Relaxed crystal structures

Bi4Pt3Se3 (P31m), relaxed in r2SCAN+rVV10:
{"group": "P31m", "cell": {"a": 6.881, "c": 6.714}, "sites": [["Pt", "1a", 0, 0, 0], ["Pt", "2b", "1/3", "2/3", -0.0053], ["Bi", "3c", 0.3384, 0, 0.215], ["Bi", "1a", 0, 0, 0.5756], ["Se", "3c", 0.649, 0, 0.799]]}

Bi4Te3Se3 (R-3m), relaxed in r2SCAN+rVV10:
{"group": "R-3m", "cell": {"a": 8.522, "c": 30.641}, "sites": [["Se", "3a", 0, 0, 0], ["Se", "9e", 0.5, 0, 0], ["Bi", "6c", 0, 0, 0.3958], ["Bi", "18h", 0.4977, 0.5023, 0.394], ["Se", "6c", 0, 0, 0.223], ["Te", "18h", 0.5015, 0.4985, 0.2144]]}

Bi4Se3S3 (Pmn21), relaxed in r2SCAN+rVV10:
{"group": "Pmn2_1", "cell": {"a": 4.049, "b": 11.811, "c": 11.319}, "sites": [["Bi", "2a", 0, 0.2589, 0.1748], ["Bi", "2a", 0, 0.7694, 0.3188], ["Bi", "2a", 0, 0.5975, 0.9698], ["Bi", "2a", 0, 0.0969, 0.5324], ["Se", "2a", 0, 0.6286, 0.5543], ["Se", "2a", 0, 0.1193, 0.9427], ["Se", "2a", 0, 0.4635, 0.3059], ["S", "2a", 0, 0.9588, 0.187], ["S", "2a", 0, 0.7981, 0.875], ["S", "2a", 0, 0.2965, 0.6303]]}

Bi4Te3Se3 (Pmn21), relaxed in r2SCAN+rVV10:
{"group": "Pmn2_1", "cell": {"a": 4.229, "b": 12.755, "c": 11.974}, "sites": [["Bi", "2a", 0, 0.2578, 0.1748], ["Bi", "2a", 0, 0.774, 0.3187], ["Bi", "2a", 0, 0.6087, 0.9694], ["Bi", "2a", 0, 0.1067, 0.5382], ["Te", "2a", 0, 0.627, 0.5499], ["Te", "2a", 0, 0.1124, 0.9471], ["Te", "2a", 0, 0.4624, 0.3054], ["Se", "2a", 0, 0.9568, 0.187], ["Se", "2a", 0, 0.8017, 0.8744], ["Se", "2a", 0, 0.2986, 0.6374]]}

Bi4Te3Se3 (P-3m1), relaxed in r2SCAN+rVV10:
{"group": "P-3m1", "cell": {"a": 8.499, "c": 10.439}, "sites": [["Se", "1a", 0, 0, 0], ["Se", "3e", 0.5, 0, 0], ["Bi", "2d", "1/3", "2/3", 0.1796], ["Bi", "6i", 0.8313, 0.1687, 0.1799], ["Se", "2d", "1/3", "2/3", 0.6744], ["Te", "6i", 0.1675, 0.8325, 0.3499]]}

Bi4Te3Se3 (R-3m), relaxed in r2SCAN+rVV10:
{"group": "R-3m", "cell": {"a": 8.482, "c": 33.744}, "sites": [["Se", "3a", 0, 0, 0], ["Se", "9e", 0.5, 0, 0], ["Bi", "6c", 0, 0, 0.2772], ["Bi", "18h", 0.4979, 0.5021, 0.2776], ["Se", "6c", 0, 0, 0.4342], ["Te", "18h", 0.4999, 0.5001, 0.4418]]}

Bi4Te3Se3 (Pmn21), no spin, relaxed in r2SCAN+rVV10:
{"group": "Pmn2_1", "cell": {"a": 4.227, "b": 12.684, "c": 11.911}, "sites": [["Bi", "2a", 0, 0.2579, 0.1748], ["Bi", "2a", 0, 0.7737, 0.3308], ["Bi", "2a", 0, 0.6133, 0.972], ["Bi", "2a", 0, 0.0969, 0.5332], ["Te", "2a", 0, 0.6239, 0.5502], ["Se", "2a", 0, 0.1279, 0.9459], ["Te", "2a", 0, 0.4613, 0.3068], ["Te", "2a", 0, 0.9782, 0.1973], ["Se", "2a", 0, 0.8039, 0.8696], ["Se", "2a", 0, 0.289, 0.6354]]}

Bi4Be3O3 (P321), relaxed in r2SCAN+rVV10:
{"group": "P321", "cell": {"a": 4.566, "c": 12.473}, "sites": [["Be", "3e", 0.3332, 0, 0], ["O", "3e", 0.6663, 0, 0], ["Bi", "2c", 0, 0, 0.2742], ["Bi", "2d", "1/3", "2/3", 0.4018]]}
